Relaxed structures from a DFT study of one Ta atom on free-standing monolayer 1H-MoSe2 with one Mo vacancy

They can include metastable forms and reference structures, such as a clean host or a free molecule. Learned potentials proposed many of the starting structures, and made any amorphous part.

A slab (Mo26Se54Ta, net moment 3 μB), relaxed in r2SCAN+rVV10:
81
Lattice="14.8664 8.5831 0 -14.8664 8.5831 0 0 0 17" pbc="T T F"
Se -0.004 1.941 6.835
Se 3.307 1.911 6.84
Se -8.258 4.767 6.841
Se -4.959 4.768 6.84
Se -1.656 4.792 6.829
Se 1.657 4.778 6.84
Se 4.953 4.769 6.843
Se 8.255 4.767 6.841
Se -13.182 7.61 6.811
Se -9.906 7.63 6.843
Se -6.607 7.629 6.838
Se -3.306 7.632 6.842
Se -0.001 7.633 6.841
Se 3.303 7.637 6.838
Se 6.603 7.63 6.842
Se 9.888 7.621 6.829
Se 13.183 7.616 6.834
Se -8.258 10.489 6.839
Se -4.962 10.486 6.838
Se -1.655 10.491 6.842
Se 1.653 10.49 6.84
Se 4.955 10.49 6.838
Se 8.257 10.492 6.839
Se -3.31 13.342 6.841
Se -0.002 13.345 6.839
Se 3.305 13.346 6.843
Se -3.301 1.905 6.853
Mo -4.961 2.863 8.499
Mo -1.659 2.914 8.5
Mo 1.67 2.878 8.5
Mo -9.906 5.719 8.499
Mo -6.606 5.725 8.499
Mo -3.307 5.723 8.499
Mo -0.003 5.725 8.499
Mo 3.303 5.736 8.499
Mo 6.604 5.722 8.499
Mo 9.906 5.722 8.499
Ta -14.836 8.566 8.501
Mo -11.553 8.591 8.5
Mo -8.253 8.582 8.499
Mo -4.959 8.582 8.499
Mo -1.653 8.585 8.499
Mo 1.652 8.585 8.499
Mo 4.954 8.586 8.499
Mo 8.256 8.585 8.499
Mo 11.513 8.562 8.5
Mo -9.907 11.442 8.5
Mo -6.609 11.442 8.499
Mo -3.317 11.436 8.499
Mo 0.003 11.441 8.499
Mo 3.307 11.439 8.499
Mo 6.605 11.441 8.499
Mo -1.656 14.28 8.5
Mo 1.648 14.291 8.5
Se -3.302 1.906 10.146
Se -0.004 1.942 10.167
Se 3.308 1.912 10.16
Se -8.257 4.767 10.157
Se -4.959 4.769 10.159
Se -1.656 4.793 10.17
Se 1.657 4.779 10.159
Se 4.953 4.77 10.156
Se 8.254 4.766 10.157
Se -13.181 7.61 10.189
Se -9.905 7.629 10.156
Se -6.607 7.629 10.16
Se -3.306 7.632 10.156
Se -0.001 7.633 10.157
Se 3.303 7.637 10.16
Se 6.603 7.63 10.156
Se 9.887 7.62 10.17
Se 13.182 7.615 10.167
Se -8.257 10.489 10.159
Se -4.963 10.486 10.16
Se -1.655 10.491 10.156
Se 1.654 10.489 10.159
Se 4.956 10.489 10.16
Se 8.256 10.492 10.159
Se -3.31 13.341 10.158
Se -0.002 13.344 10.161
Se 3.306 13.346 10.155

A slab (Mo26Se54Ta, net moment 3 μB), relaxed in r2SCAN+rVV10:
81
Lattice="14.8664 8.5831 0 -14.8664 8.5831 0 0 0 17" pbc="T T F"
Se -0.002 1.946 6.811
Se 3.309 1.911 6.839
Se -8.257 4.767 6.842
Se -4.956 4.772 6.841
Se -1.657 4.774 6.844
Se 1.654 4.774 6.843
Se 4.954 4.772 6.84
Se 8.255 4.767 6.842
Se -9.9 7.631 6.841
Se -6.602 7.627 6.838
Se -3.305 7.631 6.839
Se -0.001 7.632 6.842
Se 3.303 7.631 6.838
Se 6.6 7.627 6.838
Se 9.898 7.63 6.841
Se -8.259 10.489 6.843
Se -4.958 10.488 6.843
Se -1.652 10.489 6.84
Se 1.65 10.488 6.84
Se 4.956 10.488 6.842
Se 8.258 10.489 6.844
Se 11.555 10.493 6.841
Se -3.324 13.337 6.83
Se 3.321 13.337 6.829
Se -1.681 16.194 6.834
Se 1.679 16.193 6.832
Se -0.002 13.355 6.853
Ta 0 0.034 8.5
Mo -4.957 2.867 8.501
Mo -1.666 2.867 8.5
Mo 1.664 2.866 8.5
Mo 4.955 2.867 8.5
Mo -6.606 5.723 8.5
Mo -3.307 5.729 8.5
Mo -0.001 5.729 8.5
Mo 3.305 5.729 8.5
Mo 6.604 5.723 8.5
Mo 9.909 5.719 8.5
Mo -11.541 8.593 8.499
Mo -8.248 8.577 8.5
Mo -4.955 8.582 8.5
Mo -1.657 8.584 8.5
Mo 1.654 8.584 8.5
Mo 4.952 8.581 8.5
Mo 8.246 8.577 8.5
Mo 11.537 8.592 8.501
Mo -6.61 11.443 8.5
Mo -3.305 11.442 8.5
Mo -0.001 11.44 8.5
Mo 3.302 11.442 8.499
Mo 6.607 11.443 8.5
Mo -1.696 14.273 8.5
Mo 1.693 14.274 8.499
Mo 4.956 14.302 8.499
Se -0.001 13.355 10.146
Se -3.312 1.91 10.161
Se -0.001 1.946 10.189
Se 3.31 1.911 10.16
Se -8.257 4.767 10.158
Se -4.957 4.772 10.16
Se -1.656 4.774 10.157
Se 1.654 4.773 10.156
Se 4.954 4.772 10.159
Se 8.255 4.767 10.158
Se -9.9 7.63 10.158
Se -6.602 7.627 10.162
Se -3.305 7.631 10.161
Se -0.001 7.633 10.158
Se 3.303 7.631 10.161
Se 6.599 7.627 10.161
Se 9.898 7.63 10.16
Se -8.26 10.489 10.156
Se -4.958 10.488 10.157
Se -1.652 10.489 10.159
Se 1.65 10.488 10.159
Se 4.955 10.488 10.157
Se 8.257 10.489 10.157
Se -3.323 13.337 10.171
Se 3.321 13.337 10.17
Se -1.681 16.193 10.166
Se 1.68 16.192 10.167

A slab (Mo26Se54, net moment 2 μB), relaxed in r2SCAN+rVV10:
80
Lattice="14.8664 8.5831 0 -14.8664 8.5831 0 0 0 17" pbc="T T F"
Se -3.33 1.926 6.84
Se 3.284 1.926 6.84
Se -8.266 4.782 6.842
Se -4.969 4.789 6.842
Se -1.666 4.784 6.835
Se 1.62 4.784 6.835
Se 4.923 4.79 6.842
Se 8.219 4.782 6.842
Se -9.897 7.635 6.828
Se -6.614 7.646 6.838
Se 6.567 7.646 6.838
Se 9.85 7.635 6.828
Se -3.316 7.651 6.841
Se -0.023 7.653 6.846
Se 3.269 7.651 6.841
Se -8.279 10.507 6.842
Se -4.977 10.507 6.843
Se -1.668 10.525 6.842
Se 1.621 10.525 6.842
Se 4.931 10.507 6.843
Se 8.232 10.507 6.842
Se -3.361 13.364 6.83
Se 3.314 13.364 6.83
Se -0.023 1.843 6.909
Se -13.222 7.669 6.91
Se 13.176 7.669 6.91
Se -0.023 13.431 6.862
Mo -4.981 2.881 8.5
Mo -1.692 2.889 8.5
Mo 1.645 2.889 8.5
Mo 4.935 2.882 8.5
Mo -9.914 5.735 8.5
Mo -6.618 5.742 8.5
Mo -3.316 5.744 8.5
Mo -0.023 5.737 8.5
Mo 3.27 5.744 8.5
Mo 6.572 5.742 8.5
Mo 9.867 5.735 8.5
Mo -11.512 8.605 8.5
Mo -8.26 8.597 8.5
Mo -4.969 8.599 8.5
Mo -1.672 8.614 8.5
Mo 1.625 8.614 8.5
Mo 4.922 8.599 8.5
Mo 8.213 8.597 8.5
Mo 11.466 8.605 8.5
Mo -6.633 11.46 8.5
Mo -3.328 11.465 8.5
Mo -0.024 11.489 8.5
Mo 3.281 11.465 8.5
Mo 6.587 11.46 8.5
Mo -1.75 14.334 8.5
Mo 1.703 14.334 8.5
Se -0.023 1.842 10.091
Se -13.222 7.669 10.09
Se 13.176 7.669 10.09
Se -0.023 13.431 10.138
Se -3.33 1.926 10.16
Se 3.283 1.926 10.16
Se -8.266 4.782 10.159
Se -4.969 4.789 10.158
Se -1.666 4.784 10.165
Se 1.62 4.784 10.165
Se 4.923 4.789 10.158
Se 8.219 4.782 10.159
Se -9.897 7.636 10.172
Se -6.614 7.646 10.162
Se 6.567 7.646 10.162
Se 9.851 7.636 10.172
Se -3.316 7.651 10.159
Se -0.023 7.653 10.155
Se 3.269 7.651 10.159
Se -8.279 10.507 10.158
Se -4.977 10.507 10.158
Se -1.668 10.525 10.159
Se 1.621 10.525 10.159
Se 4.931 10.507 10.158
Se 8.232 10.507 10.159
Se -3.361 13.364 10.17
Se 3.314 13.364 10.17
